Relaxed structures from a DFT study of these cases:
- an O vacancy with added F near the interface of amorphous HfO2 on amorphous InGaZnO4
- an O vacancy near the interface of amorphous HfO2 on amorphous InGaZnO4

They can include metastable forms and reference structures, such as a clean host or a free molecule. Learned potentials proposed many of the starting structures, and made any amorphous part.

A periodic cell (FGa20Hf40In20O159Zn20, charge +1), relaxed in r2SCAN:
260
Lattice="11 0 0 0 11 0 0 0 26.3517" pbc="T T T"
O 7.875 1.05 0.058
O 6.053 8.421 0.088
In 1.72 9.336 0.229
O 4.39 5.721 0.436
O 5.175 0.105 0.467
Ga 0.879 4.353 0.728
O 3.434 8.286 0.664
In 9.526 2.182 0.887
O 10.389 5.616 0.912
Zn 5.199 2.039 0.978
O 0.215 7.984 1.119
O 7.637 9.786 1.53
Zn 6.994 7.538 1.57
O 7.204 5.462 1.655
In 4.821 9.589 1.817
In 9.7 9.574 1.849
O 0.732 10.326 1.842
In 1.871 1.073 1.911
Zn 7.244 0.607 2.038
O 0.757 2.883 2.022
O 1.858 5.393 1.98
O 3.649 2.182 2.207
In 3.636 6.627 2.192
O 6.601 2.446 2.331
Ga 9.001 5.53 2.261
O 8.792 7.475 2.308
Ga 0.655 6.783 2.47
O 9.226 0.915 2.673
O 9.222 3.686 2.685
Zn 6.149 4.246 2.752
O 5.367 7.765 2.754
O 3.181 10.476 2.827
Zn 2.922 3.805 2.895
O 1.984 7.846 3.137
O 4.524 4.891 3.447
O 5.839 10.883 3.391
Ga 1.589 9.637 3.564
Zn 4.217 0.958 3.716
O 10.473 5.962 3.662
Zn 8.08 2.456 3.794
In 0.088 3.86 3.849
O 10.344 9.315 3.914
O 1.189 0.662 4.103
O 7.692 5.969 4.504
In 9.128 7.627 4.498
In 10.173 0.396 4.612
O 1.998 4.069 4.602
In 5.819 7.15 4.696
Ga 6.822 10.379 4.834
O 3.714 6.821 4.921
O 7.274 8.647 4.971
O 6.802 3.208 5.09
O 8.164 0.668 5.238
O 3.718 1.74 5.403
O 10.256 2.757 5.368
O 2.083 9.469 5.409
In 3.699 4.802 5.529
Ga 7.312 4.774 5.855
In 1.997 0.613 6.091
Zn 5.411 2.148 6.077
Ga 2.99 8.023 6.053
O 5.953 0.08 6.324
O 5.69 5.594 6.3
O 9.758 7.597 6.505
O 10.933 10.689 6.491
O 4.728 8.467 6.724
Zn 0.335 8.755 6.798
Ga 7.72 0.974 7.079
Ga 10.63 3.054 7.141
O 1.771 7.393 7.274
O 8.364 4.923 7.396
Ga 4.838 10.144 7.458
O 0.99 1.821 7.65
O 3.295 4.542 7.557
O 6.427 2.217 7.73
Zn 5.512 6.953 7.674
O 3.106 10.707 7.719
O 9.142 2.131 7.813
Ga 8.934 6.666 7.816
Zn 1.722 5.623 7.989
O 8.425 10.56 8.045
O 0.174 4.439 8.271
In 10.379 0.331 8.431
O 7.31 7.318 8.546
In 7.738 3.456 8.917
O 0.552 9.47 8.856
O 5.695 10.4 9.047
Zn 2.026 2.247 9.171
O 4.559 6.467 9.24
O 10.162 6.737 9.244
Ga 4.168 4.541 9.26
In 7.507 9.273 9.318
Ga 2.326 9.965 9.252
Zn 5.473 1.38 9.445
O 3.93 2.676 9.551
Ga 10.454 5.03 9.931
O 6.088 4.493 10.018
O 3.593 8.868 9.997
O 2.487 5.367 10.142
Ga 10.84 8.274 10.116
O 2.14 0.412 10.314
O 7.12 1.983 10.323
O 10.085 0.88 10.393
O 9.098 3.916 10.444
In 6.276 6.567 10.563
Ga 3.135 7.123 10.57
O 9.215 9.002 10.619
O 1.413 2.719 10.974
O 6.409 8.675 11.017
O 1.361 7.867 11.084
Ga 4.864 9.804 11.087
O 5.05 0.623 11.309
In 8.325 0.713 11.392
F 8.127 6.362 11.514
Zn 0.629 0.603 11.564
In 3.385 1.78 11.582
Zn 6.685 3.32 11.735
Ga 1.807 4.356 11.712
O 0.092 5.115 11.657
O 4.52 6.718 11.886
O 3.561 3.847 12.228
In 9.854 3.319 12.392
O 0.184 9.908 12.549
In 8.687 8.495 12.593
O 4.227 9.383 12.784
O 7.938 2.216 12.895
Ga 4.476 5.225 12.923
Ga 1.057 8.318 12.965
O 7.965 10.506 12.996
O 6.219 4.567 13.145
O 10.76 1.6 13.153
O 2.605 0.977 13.335
O 2.021 6.682 13.447
O 10.401 7.443 13.354
Zn 5.558 8.276 13.494
O 1.166 3.941 13.591
O 7.262 7.59 13.72
Zn 7.789 5.776 13.774
O 9.415 4.644 13.954
Zn 10.324 10.772 13.977
Hf 0.242 5.729 14.163
Zn 3.294 10.312 14.16
Hf 1.416 2.127 14.46
Hf 7.407 0.978 14.614
O 4.272 5.519 14.744
O 1.849 8.862 14.716
O 5.64 2.263 15.052
Hf 3.005 7.152 15.267
O 4.745 8.217 15.309
Hf 5.682 4.234 15.418
O 8.967 10.899 15.353
O 0.666 0.331 15.502
O 8.409 2.37 15.722
O 7.358 5.207 15.688
O 6.09 10.837 15.716
O 2.862 2.617 15.835
O 1.654 5.677 15.83
O 0.066 2.803 15.911
O 10.208 6.016 15.921
O 3.35 10.727 16.06
Hf 9.204 4.262 16.215
Hf 4.519 1.266 16.521
Hf 9.984 1.167 16.571
Hf 1.31 9.748 16.716
Hf 5.852 9.05 16.787
O 7.531 8.064 16.899
O 2.417 7.874 17.124
O 10.817 8.265 17.126
O 5.385 4.272 17.339
Hf 1.771 3.356 17.484
Hf 0.615 6.423 17.466
O 10.896 4.341 17.653
O 10.482 10.611 17.802
O 5.104 7.407 17.904
O 5.848 1.469 18.027
O 8.32 4.614 17.966
Hf 9.046 8.759 18.128
Hf 6.752 6.106 18.157
O 9.332 1.989 18.297
O 3.469 2.28 18.255
O 2.245 10.272 18.349
O 5.101 9.924 18.525
O 7.957 10.405 18.54
O 2.121 5.15 18.555
O 1.025 1.984 18.653
Hf 3.549 8.501 19.012
Hf 5.214 3.21 19.156
O 8.125 7.188 19.187
Hf 9.841 3.783 19.315
O 10.592 6.125 19.32
Hf 9.675 0.421 19.639
Hf 6.312 0.254 19.745
Hf 2.559 0.845 19.682
O 5.849 5.285 19.698
O 1.662 7.768 19.668
O 9.984 8.953 19.962
O 6.843 2.495 20.157
O 4.557 1.277 20.365
Hf 1.394 5.767 20.384
O 8.641 4.779 20.547
O 0.518 0.173 20.608
O 4.264 7.59 20.649
O 2.997 9.923 20.606
O 0.434 4.034 20.727
O 9.697 2.202 20.761
O 4.159 3.834 20.787
O 8.113 0.17 20.91
Hf 9.264 6.692 20.914
Hf 0.798 9.125 21.032
O 2.27 1.998 21.379
O 5.985 9.928 21.436
Hf 4.676 5.72 21.593
Hf 7.527 3.537 21.731
O 0.168 7.028 21.745
O 7.901 7.83 21.843
Hf 0.383 2.233 21.876
O 2.554 5.938 21.994
Hf 4.12 2.337 22.321
O 6.519 5.205 22.28
Hf 4.182 9.228 22.251
Hf 7.902 9.78 22.383
O 2.081 8.691 22.596
O 10.074 9.556 22.56
O 4.027 0.226 22.832
O 6.155 2.416 22.868
O 8.97 5.664 22.869
O 5.091 7.393 23.085
O 4.154 4.291 23.212
O 8.699 2.909 23.258
O 0.612 0.815 23.453
O 0.4 3.398 23.522
Hf 1.53 6.971 23.458
Hf 7.254 6.73 23.551
O 8.512 0.12 24.005
O 7.268 8.762 24.106
O 3.253 2.121 24.288
Hf 9.698 4.419 24.341
Hf 10.396 10.422 24.366
O 3.954 9.27 24.502
O 6.116 0.303 24.563
Hf 7.298 1.996 24.578
O 0.097 6.022 24.608
O 2.953 6.343 24.704
Hf 4.117 0.244 24.861
O 5.89 5.843 24.872
O 0.61 8.631 24.88
Hf 1.202 2.068 25.007
Hf 4.008 4.355 25.18
O 8.482 6.342 25.274
Hf 4.581 7.426 25.309
O 8.257 3.59 25.627
O 5.571 3.061 25.711
Hf 7.274 10.025 25.776
O 10.782 0.819 25.919
O 10.753 3.358 25.935
Hf 10.154 7.274 25.873
O 9.301 9.253 25.901
O 2.269 3.686 26.023
O 2.374 0.398 26.111
Zn 6.911 4.875 26.199

A periodic cell (FGa20Hf40In20O159Zn20, net moment 1 μB), relaxed in r2SCAN:
260
Lattice="11 0 0 0 11 0 0 0 26.3517" pbc="T T T"
O 7.872 1.042 0.046
O 6.055 8.397 0.094
In 1.725 9.312 0.236
O 4.379 5.709 0.428
O 5.172 0.089 0.454
Ga 0.87 4.346 0.712
O 3.441 8.267 0.664
In 9.522 2.177 0.886
O 10.368 5.595 0.874
Zn 5.228 2.029 0.994
O 0.217 7.961 1.114
O 7.615 9.788 1.527
Zn 6.973 7.507 1.593
O 7.178 5.437 1.688
In 4.835 9.578 1.821
In 9.691 9.584 1.847
O 0.739 10.303 1.834
In 1.874 1.052 1.907
O 0.748 2.854 1.977
O 1.84 5.379 1.977
Zn 7.264 0.609 2.063
O 3.652 2.162 2.188
Ga 8.993 5.522 2.228
In 3.639 6.604 2.204
O 6.629 2.439 2.33
O 8.789 7.473 2.279
Ga 0.656 6.781 2.478
O 9.258 0.86 2.627
O 9.219 3.671 2.637
O 5.355 7.761 2.778
O 3.191 10.454 2.827
Zn 2.943 3.781 2.897
Zn 6.186 4.219 2.906
O 1.986 7.842 3.132
O 5.834 10.88 3.388
O 4.497 4.898 3.451
O 10.45 5.945 3.632
Ga 1.599 9.63 3.575
Zn 4.214 0.947 3.714
Zn 8.135 2.465 3.841
In 0.093 3.855 3.787
O 10.334 9.314 3.912
O 1.213 0.638 4.083
O 7.651 6.018 4.512
In 9.109 7.634 4.491
In 10.18 0.399 4.588
O 1.982 4.014 4.581
In 5.775 7.214 4.755
Ga 6.823 10.41 4.838
O 6.751 3.3 5.002
O 3.66 6.828 4.958
O 7.283 8.683 4.976
O 8.152 0.716 5.212
O 10.182 2.65 5.193
O 3.718 1.756 5.384
O 2.043 9.456 5.439
In 3.647 4.806 5.55
Ga 7.254 4.835 5.866
In 1.999 0.659 6.089
Zn 5.407 2.199 6.057
Ga 2.981 8.029 6.121
O 5.96 0.123 6.324
O 5.629 5.616 6.317
O 9.914 7.565 6.44
O 10.943 10.787 6.499
O 4.741 8.502 6.7
Zn 0.378 8.849 6.753
Ga 10.614 3.075 6.938
Ga 7.721 1.016 7.073
O 0.067 4.791 7.406
O 8.329 4.933 7.367
O 1.806 7.475 7.411
Ga 9.763 6.128 7.514
Ga 4.861 10.173 7.462
O 0.974 1.953 7.632
O 3.251 4.498 7.581
O 6.441 2.286 7.695
Zn 5.538 6.99 7.703
O 3.128 10.769 7.711
O 9.165 2.208 7.771
Zn 1.735 5.644 8.052
O 8.439 10.626 8.057
In 10.37 0.438 8.456
O 7.176 7.292 8.682
O 0.575 9.583 8.843
In 7.76 3.528 8.906
O 5.72 10.431 9.05
Zn 2.004 2.305 9.182
O 4.447 6.474 9.22
Ga 2.362 10.03 9.244
Ga 4.154 4.555 9.263
O 10.318 6.706 9.258
In 7.552 9.219 9.259
Zn 5.475 1.417 9.416
O 3.916 2.693 9.568
O 6.076 4.553 10.043
O 3.604 8.919 10.008
O 2.389 5.386 10.136
Ga 10.899 8.366 10.061
O 2.125 0.47 10.321
O 7.114 2.058 10.285
O 10.013 0.931 10.447
O 9.062 3.98 10.546
In 6.231 6.653 10.504
Ga 3.11 7.15 10.534
Ga 9.85 5.603 10.624
O 9.254 8.975 10.615
O 1.329 2.76 10.978
O 1.366 7.9 11.092
O 6.452 8.742 11.069
Ga 4.904 9.85 11.079
In 8.174 0.649 11.335
O 5.078 0.674 11.308
F 8.323 6.424 11.4
Zn 0.59 0.604 11.553
In 3.385 1.813 11.581
Zn 6.696 3.354 11.724
Ga 1.743 4.395 11.682
O 0.031 5.21 11.929
O 4.507 6.746 11.879
O 3.53 3.891 12.175
In 9.83 3.195 12.431
In 8.726 8.571 12.625
O 0.179 9.909 12.56
O 4.25 9.422 12.777
O 7.916 2.174 12.885
Ga 4.482 5.23 12.892
Ga 1.057 8.319 12.976
O 7.951 10.513 13.039
O 10.809 1.567 13.214
O 6.22 4.562 13.167
O 2.656 0.998 13.35
O 10.395 7.463 13.4
Zn 5.557 8.244 13.426
O 2.013 6.689 13.458
O 1.216 3.928 13.617
O 7.266 7.52 13.587
Zn 7.798 5.754 13.87
O 9.392 4.585 13.989
Zn 10.363 10.763 14.015
Hf 0.24 5.704 14.155
Zn 3.324 10.315 14.163
Hf 1.46 2.132 14.473
Hf 7.426 0.959 14.623
O 4.253 5.499 14.724
O 1.866 8.866 14.722
O 5.659 2.249 15.063
Hf 3.009 7.139 15.259
O 4.768 8.184 15.271
Hf 5.653 4.218 15.417
O 8.995 10.881 15.376
O 0.701 0.318 15.534
O 8.444 2.35 15.723
O 7.329 5.199 15.744
O 6.108 10.828 15.731
O 1.655 5.669 15.834
O 2.902 2.616 15.86
O 0.104 2.789 15.936
O 10.195 5.996 15.927
O 3.387 10.703 16.071
Hf 9.213 4.237 16.233
Hf 4.538 1.254 16.533
Hf 10.015 1.153 16.587
Hf 1.326 9.725 16.721
Hf 5.84 9.032 16.765
O 7.541 8.089 16.867
O 2.434 7.861 17.125
O 10.825 8.252 17.124
O 5.354 4.237 17.338
Hf 1.779 3.339 17.497
Hf 0.613 6.405 17.461
O 10.897 4.326 17.661
O 10.486 10.591 17.823
O 5.113 7.385 17.89
O 5.858 1.451 18.041
O 8.318 4.584 17.98
Hf 6.75 6.077 18.144
Hf 9.048 8.754 18.12
O 9.341 1.979 18.304
O 3.471 2.254 18.275
O 2.258 10.257 18.352
O 5.114 9.9 18.527
O 2.121 5.137 18.558
O 7.971 10.4 18.561
O 1.027 1.962 18.657
Hf 3.557 8.486 19.013
Hf 5.217 3.191 19.167
O 8.119 7.173 19.161
Hf 9.84 3.777 19.326
O 10.591 6.109 19.32
Hf 9.67 0.416 19.647
Hf 2.562 0.827 19.69
O 5.853 5.261 19.688
O 1.664 7.758 19.667
Hf 6.315 0.233 19.755
O 9.978 8.903 19.968
O 6.85 2.485 20.165
O 4.564 1.261 20.375
Hf 1.392 5.759 20.385
O 8.638 4.776 20.548
O 0.514 0.149 20.605
O 4.268 7.569 20.645
O 3.006 9.906 20.608
O 0.441 4.022 20.725
O 9.694 2.196 20.77
O 4.156 3.82 20.79
O 8.112 0.16 20.924
Hf 9.26 6.696 20.905
Hf 0.791 9.106 21.034
O 2.27 1.982 21.383
O 5.983 9.911 21.44
Hf 4.673 5.706 21.597
Hf 7.533 3.529 21.737
O 0.166 7.014 21.744
O 7.892 7.819 21.84
Hf 0.384 2.229 21.883
O 2.551 5.928 21.994
Hf 4.123 2.322 22.326
O 6.516 5.193 22.279
Hf 4.181 9.214 22.258
Hf 7.901 9.766 22.393
O 2.079 8.68 22.594
O 10.072 9.539 22.56
O 4.025 0.211 22.834
O 6.155 2.41 22.868
O 8.966 5.652 22.86
O 5.088 7.375 23.084
O 4.152 4.281 23.211
O 8.701 2.901 23.266
O 0.609 0.805 23.447
O 0.402 3.393 23.517
Hf 1.527 6.96 23.462
Hf 7.252 6.715 23.557
O 8.513 0.108 24.002
O 7.263 8.749 24.11
O 3.256 2.109 24.288
Hf 9.683 4.423 24.355
Hf 10.394 10.412 24.37
O 3.958 9.255 24.501
O 6.114 0.295 24.555
Hf 7.298 1.988 24.582
O 0.092 6.017 24.604
O 2.95 6.332 24.699
Hf 4.115 0.231 24.867
O 5.894 5.828 24.878
O 0.608 8.621 24.879
Hf 1.195 2.056 25.005
Hf 4 4.343 25.18
O 8.484 6.33 25.26
Hf 4.582 7.409 25.317
O 8.237 3.594 25.627
O 5.566 3.053 25.714
Hf 7.263 10.019 25.785
O 10.778 0.806 25.908
O 10.743 3.342 25.917
Hf 10.147 7.27 25.873
O 9.296 9.249 25.903
O 2.257 3.683 26.005
O 2.369 0.382 26.101
Zn 6.855 4.831 26.245

A periodic cell (FGa20Hf40In20O159Zn20, charge +1), relaxed in r2SCAN:
260
Lattice="11 0 0 0 11 0 0 0 26.3517" pbc="T T T"
O 7.854 1.039 0.054
O 6.056 8.395 0.104
In 1.729 9.307 0.232
O 4.393 5.713 0.448
O 5.177 0.077 0.46
Ga 0.877 4.36 0.704
O 3.442 8.266 0.686
In 9.501 2.185 0.87
O 10.374 5.605 0.892
Zn 5.237 2.017 0.985
O 0.212 7.97 1.12
O 7.616 9.782 1.539
Zn 6.98 7.526 1.61
O 7.194 5.448 1.684
In 4.835 9.577 1.835
In 9.694 9.596 1.843
O 0.745 10.308 1.836
In 1.884 1.051 1.895
O 0.79 2.876 1.99
O 1.848 5.399 1.966
Zn 7.267 0.604 2.067
O 3.664 2.152 2.181
Ga 9.002 5.523 2.237
In 3.649 6.611 2.232
O 6.626 2.434 2.349
O 8.794 7.473 2.3
Ga 0.653 6.783 2.477
O 9.257 0.87 2.628
O 9.218 3.668 2.652
Zn 2.902 3.774 2.84
Zn 6.173 4.229 2.828
O 5.372 7.767 2.806
O 3.195 10.457 2.843
O 1.973 7.843 3.157
O 4.492 4.843 3.414
O 5.842 10.886 3.403
O 10.454 5.939 3.642
Ga 1.583 9.64 3.561
Zn 4.223 0.963 3.714
Zn 8.101 2.486 3.847
In 0.094 3.851 3.785
O 10.334 9.329 3.909
O 1.22 0.648 4.089
In 9.114 7.639 4.486
In 10.184 0.415 4.578
O 1.987 4.011 4.567
O 7.639 6.028 4.55
In 5.805 7.234 4.796
Ga 6.835 10.421 4.847
O 3.699 6.787 4.888
O 7.306 8.7 5.006
O 6.756 3.284 5.069
O 8.162 0.722 5.229
O 10.219 2.657 5.217
O 3.749 1.751 5.403
O 2.035 9.452 5.423
In 3.7 4.747 5.471
Ga 7.244 4.84 5.903
Ga 2.965 7.992 6.011
In 2.02 0.644 6.082
Zn 5.432 2.169 6.114
O 5.971 0.103 6.351
O 5.604 5.602 6.35
O 9.938 7.546 6.418
O 10.943 10.763 6.48
O 4.709 8.462 6.673
Zn 0.407 8.818 6.732
Ga 10.662 3.048 6.958
Ga 7.752 1.012 7.088
O 1.835 7.373 7.303
O 8.38 4.927 7.353
Ga 4.854 10.132 7.448
O 3.344 4.322 7.5
Ga 9.81 6.116 7.499
O 1.02 1.916 7.629
O 0.098 4.741 7.551
O 3.128 10.717 7.7
O 9.209 2.166 7.761
O 6.494 2.272 7.754
Zn 5.275 6.925 7.772
Zn 1.896 5.564 7.986
O 8.416 10.615 8.106
In 10.395 0.376 8.423
O 6.921 7.28 8.681
O 0.612 9.527 8.799
In 7.93 3.535 8.953
Ga 4.423 4.327 9.064
O 5.697 10.36 9.056
Zn 2.064 2.218 9.181
O 10.255 6.755 9.225
In 7.502 9.148 9.217
O 4.178 6.213 9.255
Ga 2.392 9.965 9.25
Zn 5.608 1.34 9.441
O 3.999 2.578 9.523
O 6.164 4.515 9.867
Ga 10.853 8.364 10.03
O 3.611 8.807 10.003
O 1.73 5.421 10.071
Ga 10.761 5.307 10.233
O 2.21 0.415 10.314
O 7.223 2.079 10.343
O 9.473 3.979 10.338
O 10.115 0.89 10.386
In 6.183 6.579 10.546
Ga 2.961 7.055 10.548
O 9.225 9.04 10.541
O 1.411 2.679 10.99
O 1.299 7.919 11.094
O 6.478 8.709 11.113
Ga 4.904 9.78 11.097
O 5.14 0.623 11.318
In 8.342 0.656 11.349
F 8.092 6.42 11.412
Zn 0.663 0.677 11.566
In 3.452 1.784 11.573
Zn 6.605 3.244 11.794
Ga 1.737 4.273 11.834
O 4.417 6.702 11.813
O 3.567 3.96 11.937
O 0.034 5.144 12.047
In 9.717 3.339 12.44
In 8.564 8.361 12.417
O 0.283 9.992 12.565
O 4.277 9.408 12.815
O 7.921 2.169 12.901
Ga 4.426 5.231 12.897
Ga 1.012 8.358 12.995
O 8.112 10.481 12.988
O 10.752 1.654 13.175
O 6.063 4.414 13.151
O 2.678 1.042 13.348
O 2.001 6.729 13.439
O 10.339 7.507 13.428
Zn 5.632 8.399 13.604
O 1.387 3.945 13.71
O 7.308 7.672 13.84
Zn 10.179 10.766 13.879
O 9.588 4.46 14.171
Hf 0.206 5.733 14.161
Zn 3.296 10.338 14.153
Hf 1.397 2.099 14.477
Hf 7.391 0.988 14.631
O 4.253 5.529 14.732
O 1.875 8.879 14.739
O 5.671 2.292 15.072
Hf 5.774 4.302 15.329
Zn 8.347 7.027 15.281
Hf 2.998 7.156 15.254
O 4.742 8.239 15.368
O 8.93 10.888 15.377
O 0.626 0.288 15.513
O 6.059 10.833 15.689
O 8.384 2.361 15.755
O 1.552 5.761 15.826
O 2.833 2.596 15.88
O 7.364 5.346 15.851
O 10.034 6.163 15.95
O 0.086 2.743 15.993
O 3.34 10.757 16.059
Hf 9.243 4.2 16.233
Hf 4.502 1.316 16.506
Hf 9.972 1.117 16.583
O 7.682 8.231 16.718
Hf 1.357 9.765 16.696
Hf 5.875 9.077 16.811
O 2.465 7.865 17.143
O 10.849 8.309 17.148
O 5.383 4.205 17.295
Hf 1.748 3.343 17.503
Hf 0.632 6.475 17.519
O 10.893 4.404 17.599
O 5.235 7.384 17.891
O 10.459 10.619 17.875
O 5.811 1.427 18.032
O 8.332 4.534 18.014
Hf 6.735 5.963 18.172
Hf 9.085 8.794 18.173
O 9.348 2.015 18.3
O 3.438 2.261 18.276
O 2.253 10.285 18.354
O 5.101 9.886 18.547
O 2.114 5.153 18.557
O 7.941 10.402 18.579
O 0.999 2.033 18.74
Hf 3.554 8.485 19.022
Hf 5.184 3.169 19.147
O 8.12 7.169 19.086
Hf 9.858 3.824 19.319
O 10.59 6.084 19.337
O 1.635 7.751 19.638
Hf 9.648 0.491 19.659
Hf 2.538 0.838 19.697
O 5.847 5.183 19.711
Hf 6.296 0.242 19.776
O 9.97 8.825 20.012
O 6.818 2.443 20.151
O 4.53 1.25 20.377
Hf 1.407 5.758 20.41
O 0.473 0.15 20.614
O 8.638 4.791 20.562
O 4.248 7.531 20.63
O 2.983 9.884 20.608
O 9.66 2.251 20.784
O 4.125 3.806 20.795
O 0.452 4.038 20.756
O 8.107 0.171 20.94
Hf 9.258 6.723 20.9
Hf 0.787 9.104 21.048
O 2.251 1.962 21.413
O 5.97 9.913 21.443
Hf 4.666 5.677 21.619
Hf 7.529 3.503 21.705
O 0.176 7.011 21.751
O 7.859 7.822 21.82
Hf 0.369 2.246 21.892
O 2.554 5.925 22.024
Hf 4.109 2.314 22.331
O 6.523 5.175 22.283
Hf 4.171 9.205 22.265
Hf 7.893 9.766 22.397
O 2.072 8.678 22.604
O 10.06 9.53 22.573
O 4.014 0.195 22.838
O 6.148 2.394 22.855
O 8.983 5.7 22.874
O 5.082 7.372 23.082
O 4.155 4.272 23.224
O 8.68 2.924 23.266
O 0.589 0.814 23.456
O 0.394 3.401 23.529
Hf 7.249 6.714 23.546
Hf 1.524 6.959 23.482
O 8.505 0.113 24.008
O 7.267 8.744 24.114
O 3.247 2.096 24.291
Hf 9.679 4.43 24.351
Hf 10.383 10.417 24.376
O 3.947 9.245 24.513
O 6.107 0.29 24.555
Hf 7.28 1.993 24.58
O 0.093 6.016 24.625
O 2.95 6.331 24.719
Hf 4.109 0.225 24.868
O 5.888 5.827 24.876
O 0.602 8.622 24.886
Hf 1.192 2.058 25.01
Hf 4.014 4.347 25.195
O 8.474 6.316 25.28
Hf 4.582 7.408 25.331
O 8.248 3.579 25.643
O 5.571 3.041 25.709
Hf 7.255 10.018 25.789
O 10.772 0.814 25.922
O 10.747 3.354 25.927
Hf 10.139 7.273 25.88
O 9.29 9.252 25.913
O 2.268 3.682 26.012
O 2.365 0.376 26.107
Zn 6.907 4.875 26.222
